Relaxed point defects in Gd3Ga5O12 (Ia-3d)

Each is one defect in a periodic cell, named by the atoms that it adds and removes. Nearby atoms may have rearranged, and its site needn't be the most stable one. Unless it was free, the lattice is the bulk crystal's, which may come from another functional.

One interstitial H atom (Ga20Gd12HO48), relaxed in r2SCAN with the lattice free:
81
Lattice="-6.223 -6.2124 6.2059 6.1928 -6.1998 -6.2235 6.1773 -6.1822 6.1904" pbc="T T T"
O 7.43 -8.632 -3.48
Ga 4.623 -6.219 -3.098
O 3.447 -4.946 -2.448
O 5.836 -6.862 -1.861
Gd 6.173 -9.277 -1.567
O 8.607 -9.646 -1.278
O 3.75 -8.964 -1.271
O 2.423 -2.74 -1.253
O 1.835 -6.543 -0.709
O 0.644 -10.59 -0.38
Ga 3.112 -7.731 -0.067
Ga 6.148 -12.397 -0.005
Ga 9.261 -10.856 -0.039
Gd 3.059 -10.846 -0.01
Gd 3.092 -4.637 -0.012
O 5.499 -10.54 0.341
O 6.846 -8.039 0.342
O 0.647 -4.377 0.343
O 8.013 -12.047 0.628
O 4.336 -6.538 0.641
O 1.813 -12.767 0.653
O 2.322 -8.818 1.24
Gd -0.158 -9.502 1.539
Ga 6.162 -9.285 1.531
Ga -0.003 -3.117 1.546
H 1.299 -7.559 1.579
O 5.803 -13.064 1.823
O -0.408 -11.795 1.833
O 0.576 -6.916 1.856
O 9.613 -13.642 2.409
O 3.395 -11.128 2.39
O 2.756 -4.919 2.45
O 7.412 -9.949 2.73
O 4.899 -8.626 2.723
O -1.259 -3.776 2.742
Ga 4.596 -12.384 3.045
Ga 3.077 -15.483 3.08
Gd 1.513 -12.42 3.091
Gd 7.717 -12.381 3.053
Ga 3.05 -9.292 3.096
Ga 9.25 -9.273 3.092
Gd -1.592 -6.197 3.113
Gd 4.652 -6.191 3.082
Ga 1.605 -6.092 3.26
O 7.415 -14.825 3.429
O 1.195 -9.972 3.421
O -1.282 -8.619 3.429
O 3.425 -13.638 3.748
O 2.741 -7.432 3.801
O -3.461 -4.977 3.765
O 5.791 -11.715 4.29
O 6.537 -6.87 4.322
O 0.291 -5.509 4.357
Ga 6.175 -15.486 4.635
Ga -0.032 -9.285 4.637
Gd 6.159 -9.29 4.626
O 3.729 -9.664 4.94
O 1.833 -12.05 5.534
O -1.893 -6.545 5.537
O 4.332 -5.839 5.524
O -0.695 -10.542 5.831
O 0.632 -8.041 5.835
O 5.527 -14.255 5.877
Ga 6.145 -12.376 6.084
Gd 3.051 -13.958 6.188
Ga -0.029 -12.391 6.191
Ga 3.086 -10.859 6.202
Ga -3.132 -7.754 6.201
Gd 3.082 -7.755 6.203
Ga 6.184 -6.222 6.169
O 5.508 -8.055 6.532
O 4.36 -12.06 6.874
O 3.686 -15.879 7.435
O 2.407 -9.661 7.443
O -2.46 -8.948 7.446
Gd -0.033 -9.301 7.745
O 0.313 -11.725 8.043
O 2.701 -13.642 8.61
Ga 1.508 -12.399 9.285
Ga 3.065 -9.297 9.285
O -1.27 -9.95 9.664

One interstitial N atom (Ga20Gd12NO48, net moment 1 μB), relaxed in r2SCAN with the lattice free:
81
Lattice="6.2054 6.1962 -6.1845 6.1845 6.2601 6.2276 6.1922 -6.2039 6.1636" pbc="T T T"
Ga 6.231 6.154 -6.136
O 6.997 4.361 -3.194
Gd 7.764 6.434 -2.949
O 9.617 4.952 -2.469
O 5.746 5.674 -1.702
Gd 6.138 3.079 -1.503
O 8.645 2.733 -1.271
O 3.78 3.429 -1.23
O 9.974 8.959 -1.225
O 8.052 6.595 -0.606
O 11.735 4.325 -0.377
Gd 3.089 1.522 0.017
Ga 9.315 1.542 -0.01
Gd 9.271 4.65 -0.018
Ga 9.32 7.775 0.041
O 5.534 1.835 0.369
O 6.865 4.343 0.355
O 11.71 10.525 0.366
O 8.064 0.342 0.647
O 1.871 -0.386 0.689
O 10.55 6.546 0.672
O 9.954 2.764 1.235
Ga 12.25 9.118 1.435
Gd 12.382 3.115 1.543
Ga 6.201 3.1 1.552
O 5.849 -0.689 1.818
O 12.054 0.695 1.861
O 12.752 5.544 1.859
O 9.672 -1.262 2.424
O 3.473 1.294 2.437
O 8.926 4.967 2.448
N 13.808 9.616 2.422
O 7.445 2.439 2.741
O 4.965 3.795 2.745
O 11.115 8.617 2.775
Ga 4.637 -0.024 3.049
Gd 7.753 -0.006 3.079
Ga 10.847 0.008 3.1
Ga 9.288 3.111 3.101
Ga 7.749 6.219 3.143
Gd 10.837 6.201 3.12
Ga 13.954 6.223 3.101
Ga 9.288 9.341 3.137
O 7.466 -2.454 3.429
O 13.639 2.538 3.468
O 11.131 3.788 3.452
O 9.631 1.27 3.742
O 15.156 4.976 3.784
O 8.933 7.479 3.801
O 5.833 0.624 4.29
O 6.56 5.56 4.401
O 12.754 6.902 4.355
Ga 6.243 -3.124 4.639
Gd 6.208 3.119 4.62
Ga 12.369 3.16 4.668
O 8.627 3.476 4.973
O 8.069 -0.382 5.494
O 10.537 5.885 5.549
O 16.758 6.593 5.58
O 6.882 -4.365 5.844
O 11.731 1.904 5.862
O 13.068 4.396 5.85
Ga 6.193 -0.046 6.137
Ga 9.318 -1.554 6.181
Ga 12.367 0.03 6.227
Gd 9.305 1.554 6.192
Ga 9.295 4.674 6.229
Gd 15.5 4.688 6.199
Ga 12.396 6.238 6.208
O 6.816 1.765 6.422
O 10.533 -0.354 6.896
O 8.632 -2.742 7.425
O 14.847 2.78 7.442
O 10.052 3.47 7.418
Gd 12.411 3.137 7.742
O 12.749 0.684 8.053
O 8.998 1.213 8.611
Ga 9.31 -3.045 9.27
Gd 10.854 0.009 9.301
Ga 9.412 3.108 9.312
O 11.185 2.457 9.674

One interstitial B atom (BGa20Gd12O48), relaxed in r2SCAN with the lattice free:
81
Lattice="6.2868 6.1611 -6.1959 6.2171 6.1937 6.1589 6.3211 -6.2647 6.1263" pbc="T T T"
O 7.621 3.677 -3.463
Gd 7.926 6.138 -3.117
O 9.823 4.881 -2.453
O 5.98 5.46 -1.891
Gd 6.331 3.066 -1.565
O 3.856 3.49 -1.279
O 8.825 2.676 -1.219
O 10.035 8.879 -1.245
O 8.148 6.454 -0.653
O 11.933 4.259 -0.419
Ga 9.518 1.414 -0.058
Gd 3.194 1.539 -0.045
Gd 9.443 4.582 -0.019
Ga 6.249 6.165 -0.016
Ga 9.373 7.673 0.009
O 5.574 1.789 0.271
O 11.853 10.474 0.337
O 6.887 4.305 0.364
O 8.194 0.287 0.602
O 10.685 6.484 0.603
O 1.944 -0.319 0.658
O 10.396 2.479 1.206
Gd 12.788 2.994 1.384
Ga 6.067 3.088 1.499
Ga 12.567 9.223 1.511
O 12.376 0.486 1.728
O 5.965 -0.694 1.778
O 12.904 5.421 1.8
O 9.81 -1.346 2.327
O 8.9 5.195 2.338
O 3.566 1.231 2.404
B 10.279 2.485 2.727
O 4.894 3.808 2.732
O 11.267 8.602 2.697
O 7.234 2.406 2.756
Ga 11.152 -0.229 2.912
Ga 9.469 -3.138 3.027
Ga 4.748 -0.052 3.041
Gd 7.889 -0.029 3.004
Ga 14.112 6.111 3.029
Gd 10.964 6.269 2.986
Ga 3.193 -3.137 3.091
Ga 3.12 3.091 3.073
Ga 7.73 6.417 3.094
O 11.456 3.278 3.211
Ga 8.716 3.528 3.214
O 7.579 -2.461 3.359
O 10.044 1.18 3.387
O 13.961 2.268 3.366
O 15.307 4.851 3.678
O 9.048 7.514 3.751
O 5.939 0.58 4.312
O 6.594 5.551 4.286
O 12.895 6.811 4.252
Ga 12.679 2.896 4.543
Ga 6.319 -3.129 4.556
Gd 6.063 2.975 4.683
O 8.445 3.471 5.091
O 8.217 -0.363 5.422
O 10.646 5.735 5.378
O 16.959 6.397 5.428
O 7.032 -4.419 5.691
O 11.9 1.742 5.741
O 13.206 4.253 5.701
Ga 9.47 -1.587 6.067
Ga 6.288 -0.069 6.138
Gd 15.66 4.534 6.087
Ga 12.521 6.121 6.075
Ga 6.267 6.162 6.128
Gd 9.395 1.519 6.183
Ga 9.375 4.645 6.192
O 6.908 1.756 6.549
O 10.691 -0.391 6.768
O 8.822 -2.816 7.313
O 15.005 2.626 7.348
O 10.091 3.418 7.375
Gd 12.516 3.05 7.634
O 12.835 0.678 7.955
O 9.043 1.198 8.556
Gd 10.958 -0.069 9.212
O 11.255 2.395 9.561

One interstitial Li atom (Ga20Gd12LiO48, net moment 1 μB), relaxed in r2SCAN with the lattice free:
81
Lattice="6.1824 6.2185 -6.2077 6.2051 6.2189 6.2308 6.171 -6.2075 -6.2081" pbc="T T T"
O 12.019 0.722 -10.583
Ga 10.784 0.029 -9.317
O 13.625 2.476 -8.959
O 9.639 1.304 -8.55
Ga 12.383 3.122 -7.744
O 8.597 3.514 -7.439
O 8.02 -0.333 -6.892
O 6.839 -4.327 -6.572
O 11.715 1.882 -6.544
O 13.044 4.37 -6.545
Ga 9.278 -1.517 -6.223
Ga 12.367 0.034 -6.205
Gd 9.265 1.586 -6.198
Gd 15.458 4.616 -6.21
Ga 9.287 4.698 -6.196
O 6.834 1.865 -5.875
O 8.042 5.905 -5.564
O 14.225 6.587 -5.634
O 10.509 -0.316 -5.532
O 8.62 -2.7 -4.954
O 14.805 2.747 -4.959
O 9.938 3.492 -4.954
Gd 6.225 -3.039 -4.663
Ga 6.162 3.123 -4.688
Gd 12.371 3.129 -4.642
O 6.509 -0.672 -4.413
O 12.043 5.582 -4.35
O 12.726 0.702 -4.344
O 9.648 7.505 -3.8
O 8.911 1.263 -3.745
O 15.824 4.913 -3.704
O 4.952 2.428 -3.465
O 7.401 3.858 -3.544
O 13.667 8.679 -3.462
Ga 7.727 -0.056 -3.223
Gd 4.641 0.03 -3.121
Gd 10.836 0.039 -3.11
Ga 3.086 3.094 -3.099
Ga 9.252 3.177 -3.099
Gd 7.738 6.246 -3.109
Gd 13.94 6.22 -3.082
Ga 10.843 6.265 -3.121
Ga 3.111 -3.026 -3.041
O 11.11 2.459 -2.759
O 4.97 -2.382 -2.707
O 13.607 3.784 -2.743
O 9.651 5.029 -2.472
O 8.934 -1.228 -2.438
O 2.741 1.269 -2.434
O 6.637 0.665 -1.881
O 5.826 5.585 -1.867
O 12.037 6.926 -1.87
Ga 12.352 3.114 -1.551
Gd 6.199 3.194 -1.58
Gd 12.393 9.341 -1.557
O 8.521 2.914 -1.333
O 9.956 8.959 -1.253
O 3.756 3.477 -1.243
Li 8.394 1.147 -1.146
O 4.352 -0.325 -0.67
O 8.033 6.571 -0.68
O 10.515 0.413 -0.634
O 11.718 4.384 -0.375
Ga 6.169 0.003 0.007
Gd 3.111 1.592 -0.003
Gd 9.265 4.6 -0.041
Ga 12.353 6.236 -0.035
Ga 9.285 7.748 -0.004
O 5.552 1.877 0.327
O 11.713 10.593 0.338
O 6.832 4.399 0.371
O 10.535 6.571 0.664
Ga 9.762 1.172 0.913
O 10.035 2.915 1.338
Ga 6.223 3.109 1.543
O 8.949 5.006 2.48
O 4.973 3.779 2.75
Ga 3.13 3.117 3.099
Ga 7.751 6.249 3.111
O 6.553 5.574 4.351
Ga 6.241 6.224 6.184

One interstitial Ni atom (Ga20Gd12NiO48), relaxed in r2SCAN with the lattice free:
81
Lattice="6.2417 6.2145 -6.2067 6.2348 6.2179 6.2033 6.2436 -6.2233 6.1999" pbc="T T T"
Ga 6.25 6.212 -6.192
O 7.493 3.769 -3.449
Ga 9.326 3.116 -3.081
Gd 7.818 6.24 -3.111
O 9.71 4.957 -2.459
O 5.846 5.501 -1.939
Gd 6.262 2.997 -1.59
O 3.784 3.466 -1.256
O 10.165 9.073 -1.297
O 8.667 2.747 -1.237
O 8.447 6.683 -0.875
O 11.839 4.34 -0.368
Ga 5.951 5.931 -0.122
Ga 9.72 7.811 -0.072
Gd 3.142 1.535 -0.006
Ga 9.357 1.556 0.002
Gd 9.346 4.687 -0.011
O 5.546 1.793 0.34
O 6.861 4.231 0.283
O 11.821 10.593 0.377
O 1.878 -0.347 0.665
O 8.103 0.354 0.659
O 10.742 6.517 0.701
Ni 7.547 7.149 0.682
O 10.028 2.761 1.235
Ga 6.222 3.032 1.541
Gd 12.485 3.095 1.537
Ga 12.491 9.328 1.544
O 12.133 0.674 1.841
O 12.892 5.511 1.845
O 5.864 -0.648 1.862
O 9.694 -1.267 2.41
O 3.483 1.269 2.444
O 8.99 4.947 2.469
O 7.494 2.416 2.736
O 5.002 3.793 2.701
O 11.241 8.637 2.732
Ga 10.893 -0.003 3.029
Ga 4.664 0.008 3.122
Gd 7.786 -0.013 3.091
Ga 9.372 3.093 3.089
Gd 10.944 6.172 3.094
Ga 14.063 6.19 3.091
Ga 9.364 9.302 3.087
Ga 7.839 6.228 3.185
O 7.494 -2.471 3.413
O 11.237 3.773 3.421
O 13.741 2.465 3.459
O 9.702 1.231 3.727
O 15.266 4.957 3.763
O 9.08 7.451 3.813
O 12.846 6.842 4.337
O 5.87 0.665 4.359
O 6.609 5.519 4.384
Ga 6.246 -3.127 4.632
Gd 6.282 3.149 4.63
Ga 12.468 3.107 4.658
O 8.699 3.454 4.944
O 8.097 -0.362 5.506
O 10.625 5.817 5.536
O 16.848 6.566 5.548
O 6.916 -4.384 5.82
O 11.622 1.97 5.834
O 13.167 4.354 5.862
Ga 9.284 -1.6 6.178
Ga 6.288 -0.035 6.199
Gd 9.333 1.57 6.206
Ga 9.344 4.66 6.194
Gd 15.585 4.656 6.205
Ga 12.48 6.19 6.197
O 6.908 1.868 6.542
O 10.522 -0.402 6.889
O 8.674 -2.792 7.439
O 15.085 2.679 7.408
O 9.96 3.48 7.478
Gd 12.307 3.194 7.763
O 12.806 0.964 8.414
O 9.002 1.247 8.649
Ga 9.38 -3.094 9.282
Gd 10.92 0.044 9.376
O 11.132 2.494 9.719

One interstitial F atom (FGa20Gd12O48, net moment 1 μB), relaxed in r2SCAN with the lattice free:
81
Lattice="6.1951 6.2207 -6.2023 6.1794 6.2011 6.1671 6.2343 -6.2403 -6.1829" pbc="T T T"
O 12.079 0.687 -10.552
Ga 10.872 0.04 -9.318
O 13.69 2.435 -8.961
O 9.686 1.277 -8.619
Ga 12.429 3.065 -7.765
O 8.651 3.478 -7.44
O 8.088 -0.336 -6.845
O 6.905 -4.354 -6.556
O 11.751 1.843 -6.547
O 13.144 4.227 -6.506
Ga 9.328 -1.541 -6.174
Ga 6.23 0.021 -6.181
Ga 12.454 0.019 -6.189
Gd 9.334 1.565 -6.19
Ga 9.28 4.682 -6.18
Gd 15.538 4.653 -6.22
Ga 12.372 6.231 -6.07
O 6.884 1.883 -5.83
O 10.605 -0.365 -5.537
O 8.044 5.91 -5.549
O 14.255 6.568 -5.532
O 8.677 -2.769 -4.951
O 14.82 2.747 -4.973
O 9.967 3.479 -4.946
Gd 6.233 -3.108 -4.655
Ga 6.196 3.135 -4.648
Gd 12.407 3.069 -4.633
O 6.602 -0.722 -4.387
O 12.822 0.668 -4.344
O 12.05 5.539 -4.322
O 9.06 1.204 -3.798
O 15.836 5.011 -3.801
O 9.693 7.475 -3.801
O 4.833 2.637 -3.514
O 7.461 3.887 -3.501
O 13.668 8.652 -3.498
Ga 7.858 -0.095 -3.183
Ga 3.136 -3.099 -3.092
Gd 4.724 -0.016 -3.066
Gd 10.924 -0.021 -3.115
Ga 9.283 3.096 -3.11
Ga 15.479 3.128 -3.134
Ga 10.849 6.22 -3.076
Gd 13.974 6.225 -3.098
Gd 7.767 6.256 -3.137
F 6.712 1.469 -2.84
O 11.164 2.44 -2.755
O 13.659 3.774 -2.754
O 4.979 -2.464 -2.736
O 9.092 -1.306 -2.489
O 2.796 1.271 -2.427
O 9.655 4.974 -2.434
O 5.843 5.629 -1.879
O 12.06 6.89 -1.858
O 6.678 -0.343 -1.671
Ga 12.404 3.107 -1.562
Gd 6.133 3.321 -1.614
Gd 12.409 9.331 -1.581
O 8.622 2.751 -1.274
O 3.751 3.523 -1.251
O 9.982 8.962 -1.263
O 10.559 0.356 -0.682
O 8.064 6.591 -0.682
O 4.337 -0.326 -0.604
O 11.732 4.36 -0.387
Ga 12.416 -0.015 -0.024
Gd 3.09 1.585 -0.043
Ga 9.294 1.55 -0.029
Gd 9.318 4.668 -0.027
Ga 9.31 7.784 0.003
O 5.624 1.874 0.213
O 6.888 4.403 0.337
O 11.729 10.598 0.296
O 10.561 6.579 0.669
O 9.968 2.752 1.214
Ga 6.248 3.1 1.489
O 8.994 4.975 2.428
O 5 3.735 2.688
Ga 3.143 3.098 3.071
Ga 7.786 6.221 3.08
O 6.575 5.555 4.314

One interstitial S atom (Ga20Gd12O48S), relaxed in r2SCAN with the lattice free:
81
Lattice="6.257 6.2305 -6.2417 6.2259 6.2225 6.2027 6.2405 -6.245 6.2107" pbc="T T T"
O 7.503 3.755 -3.529
Gd 7.776 6.122 -3.163
Ga 3.125 3.103 -3.08
O 9.705 4.875 -2.434
O 5.899 5.553 -1.889
Gd 6.257 3.093 -1.62
O 8.709 2.695 -1.32
O 3.799 3.449 -1.221
O 9.897 9.082 -1.175
O 8.108 6.61 -0.727
O 11.804 4.337 -0.407
Gd 9.377 4.669 -0.057
Ga 9.369 1.531 -0.048
Gd 3.033 1.568 -0.043
Ga 6.246 6.219 -0.031
Ga 9.32 7.79 0.022
O 5.935 1.849 0.21
O 7.027 4.401 0.217
O 11.805 10.574 0.297
O 1.819 -0.386 0.639
O 10.592 6.581 0.625
O 8.171 0.301 0.658
O 10 2.756 1.203
Ga 6.53 3.128 1.442
Gd 12.418 3.085 1.479
Ga 12.463 9.31 1.481
O 5.981 -0.751 1.84
O 12.126 0.628 1.824
O 12.796 5.579 1.792
O 3.503 0.822 2.242
S 4.414 2.382 2.39
O 8.983 4.958 2.417
O 9.737 -1.278 2.473
O 5.437 4.137 2.627
O 11.207 8.667 2.699
O 7.586 2.383 2.757
Ga 14.015 6.286 2.989
Ga 4.758 -0.277 3.128
Gd 7.833 -0.012 3.117
Ga 10.936 -0.006 3.1
Ga 9.374 3.108 3.098
Ga 7.789 6.203 3.091
Gd 10.899 6.228 3.069
Ga 15.211 3.31 3.313
O 13.626 2.387 3.449
O 11.201 3.789 3.427
O 7.519 -2.469 3.491
O 15.235 5.087 3.733
O 9.763 1.249 3.765
O 8.993 7.465 3.762
O 12.819 6.848 4.254
O 5.867 0.546 4.356
O 6.612 5.606 4.381
Gd 6.211 3.112 4.584
Ga 6.25 -3.14 4.653
Ga 12.38 3.101 4.658
O 8.695 3.472 4.947
O 8.112 -0.338 5.525
O 16.871 6.569 5.508
O 10.61 5.906 5.554
O 6.887 -4.404 5.844
O 13.152 4.337 5.796
O 11.79 1.839 5.857
Ga 12.532 6.201 6.146
Ga 9.319 -1.576 6.217
Ga 6.229 -0.021 6.195
Gd 9.358 1.554 6.183
Ga 9.354 4.685 6.199
Ga 6.222 6.21 6.191
Gd 15.665 4.678 6.307
O 6.875 1.849 6.517
O 10.608 -0.373 6.827
O 8.416 -2.699 7.384
O 10.027 3.486 7.449
O 14.908 2.739 7.501
Gd 12.519 3.087 7.742
O 12.859 0.651 8.031
O 8.999 1.253 8.582
Gd 10.955 0.038 9.296
Ga 9.345 3.061 9.287
O 11.238 2.438 9.629

One interstitial Fe atom (FeGa20Gd12O48, net moment 2 μB), relaxed in r2SCAN with the lattice free:
81
Lattice="6.1901 6.2339 -6.253 6.1843 6.2456 6.2587 6.1923 -6.242 6.247" pbc="T T T"
O 7.062 4.154 -3.403
Gd 7.714 6.388 -2.887
O 9.611 5.188 -2.252
O 5.75 5.644 -1.76
Gd 6.112 3.169 -1.569
O 3.742 3.466 -1.259
O 9.946 8.944 -1.27
O 8.599 2.691 -1.145
O 7.987 6.629 -0.564
O 11.75 4.343 -0.363
Gd 3.09 1.557 0.012
Gd 9.27 4.692 0.006
Ga 9.294 7.797 0.025
Ga 9.316 1.499 0.087
O 5.529 1.853 0.324
O 6.834 4.371 0.35
O 11.678 10.591 0.275
O 1.919 -0.457 0.475
O 10.536 6.575 0.649
O 8.054 0.3 0.687
O 9.985 2.755 1.258
Ga 6.197 3.091 1.528
Ga 12.368 9.386 1.511
Gd 12.383 3.103 1.568
O 5.81 -0.639 1.854
O 12.079 0.634 1.861
O 12.736 5.519 1.855
O 9.669 -1.287 2.444
O 3.422 1.279 2.416
O 8.947 4.996 2.45
O 7.437 2.403 2.695
O 11.131 8.673 2.73
O 4.956 3.744 2.753
Ga 4.622 0.029 3.129
Gd 7.743 -0.019 3.11
Ga 10.854 -0.024 3.108
Ga 3.097 3.1 3.118
Ga 9.284 3.074 3.057
Ga 13.928 6.112 3.14
Ga 7.742 6.251 3.1
Gd 10.86 6.302 3.053
Ga 9.277 9.359 3.109
Ga 15.56 8.96 3.418
O 7.437 -2.448 3.463
O 13.603 2.493 3.508
O 11.11 3.79 3.499
O 9.643 1.233 3.748
O 15.136 4.893 3.832
O 8.908 7.523 3.762
O 5.871 0.672 4.357
O 6.568 5.549 4.363
O 12.79 6.913 4.354
Ga 6.257 -3.14 4.707
Gd 6.188 3.064 4.659
Ga 12.338 3.137 4.712
O 8.572 3.401 4.842
O 10.58 6.012 5.405
O 8.053 -0.352 5.568
O 16.728 6.583 5.592
Ga 9.354 4.74 5.778
O 6.882 -4.396 5.916
O 11.71 1.874 5.918
O 13.021 4.393 5.895
Ga 9.281 -1.56 6.242
Ga 6.194 -0.026 6.22
Gd 15.485 4.648 6.232
Ga 6.208 6.209 6.246
Ga 12.4 6.261 6.224
Ga 12.337 0.014 6.298
Gd 9.272 1.578 6.265
O 6.81 1.821 6.598
O 10.51 -0.367 6.945
O 10.099 3.657 7.122
O 8.623 -2.757 7.501
O 14.805 2.773 7.495
Gd 12.366 3.155 7.802
O 12.713 0.667 8.123
Fe 8.595 4.113 8.11
O 9 1.056 8.736
Gd 10.878 -0.135 9.355
O 11.214 2.367 9.776
